Relaxed structures: InAs/In0.3125Al0.6875P0.3125Sb0.6875 on InP(001)

Each layer is strained to the substrate's lattice, and an alloy is one quasirandom cell.

Bulk In0.3125Al0.6875P0.3125Sb0.6875, strained in its (001) plane (11 Al, 5 In, 5 P and 11 Sb atoms), relaxed in r2SCAN+rVV10:
32
Lattice="8.3226 0 0 0 8.3226 0 0 0 12.4361" pbc="T T T"
Al 0.014 4.175 0.513
Al 4.154 4.327 0.645
In 8.256 8.276 0.631
Al 4.288 8.119 0.73
Sb 6.281 4.247 2.12
Sb 2.048 4.198 2.18
P 6.183 8.193 2.164
Sb 2.166 8.301 2.341
In 6.215 1.946 3.664
Al 6.238 6.362 3.666
Al 2.093 2.169 3.85
Al 2.065 6.172 3.875
Sb 8.247 6.138 5.335
Sb 4.216 6.146 5.358
Sb 0.011 2.196 5.451
Sb 4.142 2.209 5.483
In 0.053 8.273 7.012
In 4.102 8.299 7.063
Al 4.335 4.225 7.176
Al 8.16 4.236 7.151
Sb 2.079 4.203 8.634
P 6.256 4.316 8.601
Sb 6.263 8.207 8.732
Sb 2.048 8.292 8.877
In 6.33 2.247 10.112
Al 1.934 2.139 10.291
Al 6.25 6.085 10.255
Al 2.094 6.184 10.399
P 8.301 6.119 11.577
P 4.204 6.217 11.65
P 0.026 2.174 11.676
Sb 4.113 2.064 11.765

A superlattice of the two layers (17 Al, 24 As, 31 In, 6 P and 18 Sb atoms), relaxed in r2SCAN:
96
Lattice="8.3226 0 0 0 8.3226 0 0 0 37.5769" pbc="T T T"
In 4.193 4.191 0.801
In 8.289 4.16 0.776
In 4.146 8.297 0.83
In 0.015 0.008 0.855
As 2.073 4.176 2.335
As 6.234 0.007 2.39
As 6.248 4.159 2.394
As 2.087 8.31 2.417
In 2.084 2.105 3.938
In 6.236 2.079 3.967
In 2.077 6.221 3.967
In 6.244 6.25 3.96
As 0.007 2.086 5.519
As 4.152 2.088 5.53
As 4.163 6.238 5.531
As 8.32 6.239 5.534
In 0.004 0.006 7.093
In 4.159 0.002 7.099
In 4.163 4.163 7.106
In 8.322 4.158 7.1
As 2.078 0.001 8.669
As 6.246 0.002 8.667
As 2.078 4.162 8.67
As 6.246 4.161 8.672
In 2.078 2.082 10.238
In 6.249 2.083 10.24
In 2.076 6.243 10.239
In 6.25 6.241 10.242
As 0.004 2.091 11.816
As 4.163 2.08 11.798
As 0.005 6.233 11.825
As 4.161 6.241 11.8
In 0 0.005 13.377
In 4.168 -0.001 13.365
In 0.017 4.157 13.413
In 4.154 4.16 13.366
As 2.089 0.012 14.932
As 6.241 0 14.941
As 6.224 4.158 14.943
As 2.11 4.147 14.984
In 6.216 2.077 16.51
In 6.226 6.242 16.508
In 2.107 6.27 16.508
In 2.117 2.049 16.552
As 0.007 6.194 18.047
As 8.309 2.114 18.061
As 4.165 6.291 18.135
As 4.189 2.021 18.167
Al 0.008 4.159 19.382
Al 4.16 4.162 19.385
Al 4.263 8.304 19.594
In 8.26 8.31 19.615
Sb 6.242 4.236 20.936
Sb 2.085 4.145 20.982
P 6.142 8.241 21.048
Sb 2.188 0.028 21.25
In 6.213 1.978 22.543
Al 6.189 6.361 22.481
Al 2.09 2.197 22.744
Al 2.098 6.146 22.662
Sb 8.251 6.126 24.097
Sb 4.204 6.137 24.201
Sb 0.006 2.203 24.317
Sb 4.142 2.22 24.353
In 0.058 8.242 25.816
In 4.097 8.293 25.899
Al 4.333 4.233 26.019
Al 8.161 4.262 25.962
Sb 2.071 4.211 27.448
P 6.263 4.323 27.409
Sb 6.272 8.2 27.547
Sb 2.038 8.288 27.7
In 6.336 2.255 28.91
Al 1.932 2.147 29.097
Al 6.252 6.073 29.058
Al 2.092 6.176 29.209
P 8.297 6.1 30.37
P 4.21 6.193 30.437
P 0.025 2.187 30.476
Sb 4.118 2.079 30.562
Al 0.019 4.177 31.766
In 8.237 8.268 31.813
Al 4.15 4.332 31.905
Al 4.305 8.105 31.91
Sb 6.286 4.252 33.376
P 6.184 8.177 33.351
Sb 2.043 4.212 33.453
Sb 2.165 8.27 33.456
In 6.205 1.917 34.861
Al 6.255 6.384 34.898
Al 2.097 2.084 34.992
Al 2.043 6.241 35.102
Sb 4.209 6.258 36.548
Sb 0.041 2.046 36.585
Sb 4.105 2.071 36.636
Sb 8.249 6.287 36.598
